Relaxed surfaces of SrPtO3 (Pbca)

Miller indices refer to the conventional cell with roughly a = 10.6 Å, b = 9.4 Å, c = 5.6 Å. A slab's termination, or an adsorbate's site, needn't be the most stable one. Unless it was free, the lattice is the bulk crystal's, which may come from another functional.

A (010) slab (72 O, 24 Pt and 24 Sr atoms), relaxed in r2SCAN with the first 48 atoms held:
120
Lattice="5.579 0 0 0 10.6335 0 0 0 42.0833" pbc="T T F"
O 2.173 1.23 15.454
O 0.616 6.547 15.454
Sr 1.359 3.932 15.554
Sr 1.431 9.249 15.554
Sr 4.148 1.385 17.115
Sr 4.22 6.701 17.115
O 4.963 4.087 17.214
O 3.406 9.404 17.214
O 0.607 0.056 17.948
O 2.181 2.816 17.947
O 2.182 5.373 17.948
O 0.609 8.132 17.947
Pt 0.769 4.093 18.683
Pt 3.558 4.093 18.693
Pt 2.021 9.41 18.683
Pt 4.81 9.41 18.693
O 3.397 0.056 19.428
O 4.97 2.816 19.429
O 4.972 5.373 19.428
O 3.398 8.132 19.429
O 2.173 4.087 20.161
O 0.616 9.404 20.161
Sr 1.359 1.385 20.261
Sr 1.431 6.701 20.261
Sr 4.148 3.932 21.822
Sr 4.22 9.249 21.822
O 4.963 1.23 21.922
O 3.406 6.547 21.922
O 2.181 2.501 22.655
O 0.607 5.261 22.655
O 0.609 7.818 22.655
O 2.182 10.577 22.655
Pt 0.769 1.224 23.39
Pt 3.558 1.224 23.4
Pt 2.021 6.54 23.39
Pt 4.81 6.54 23.4
O 4.97 2.501 24.136
O 3.397 5.261 24.135
O 3.398 7.818 24.136
O 4.972 10.577 24.135
O 2.173 1.23 24.869
O 0.616 6.547 24.869
Sr 1.359 3.932 24.969
Sr 1.431 9.249 24.969
Sr 4.148 1.385 26.529
Sr 4.22 6.701 26.529
O 4.963 4.087 26.629
O 3.406 9.404 26.629
O 4.877 4.096 7.772
O 3.491 9.412 7.772
Sr 4.177 1.429 7.986
Sr 4.191 6.746 7.986
O 0.625 0.085 8.574
O 2.167 2.78 8.568
O 2.164 5.401 8.574
O 0.623 8.097 8.568
Pt 0.741 4.087 9.211
Pt 2.049 9.404 9.211
Pt 3.52 4.092 9.281
Pt 4.848 9.408 9.281
O 3.414 0.063 9.99
O 4.95 2.8 9.983
O 4.954 5.38 9.99
O 3.418 8.117 9.983
O 2.109 4.077 10.743
O 0.68 9.394 10.743
Sr 1.374 1.383 10.858
Sr 1.415 6.7 10.858
Sr 4.133 3.942 12.395
Sr 4.236 9.258 12.395
O 4.964 1.237 12.505
O 3.405 6.554 12.505
O 2.186 2.508 13.247
O 0.6 5.267 13.237
O 0.604 7.825 13.247
O 2.189 10.583 13.237
Pt 0.772 1.227 13.974
Pt 3.562 1.228 13.987
Pt 2.017 6.544 13.974
Pt 4.807 6.544 13.987
O 4.975 2.502 14.724
O 3.393 5.261 14.714
O 3.394 7.819 14.724
O 4.976 10.578 14.714
O 0.603 0.056 27.369
O 2.185 2.814 27.359
O 2.186 5.373 27.369
O 0.604 8.131 27.359
Pt 0.772 4.089 28.096
Pt 3.562 4.09 28.109
Pt 2.017 9.406 28.096
Pt 4.807 9.407 28.109
O 3.39 0.05 28.846
O 4.975 2.809 28.836
O 4.979 5.367 28.846
O 3.393 8.126 28.836
O 2.174 4.079 29.578
O 0.615 9.396 29.578
Sr 1.343 1.375 29.688
Sr 1.446 6.692 29.688
Sr 4.164 3.934 31.225
Sr 4.205 9.25 31.225
O 4.899 1.239 31.341
O 3.47 6.556 31.341
O 2.161 2.517 32.1
O 0.625 5.253 32.094
O 0.629 7.834 32.1
O 2.165 10.57 32.094
Pt 0.731 1.225 32.802
Pt 2.059 6.542 32.802
Pt 3.53 1.229 32.873
Pt 4.838 6.546 32.873
O 4.956 2.537 33.516
O 3.415 5.232 33.509
O 3.412 7.854 33.516
O 4.954 10.549 33.509
Sr 1.388 3.887 34.097
Sr 1.402 9.204 34.097
O 2.088 1.221 34.311
O 0.702 6.538 34.311
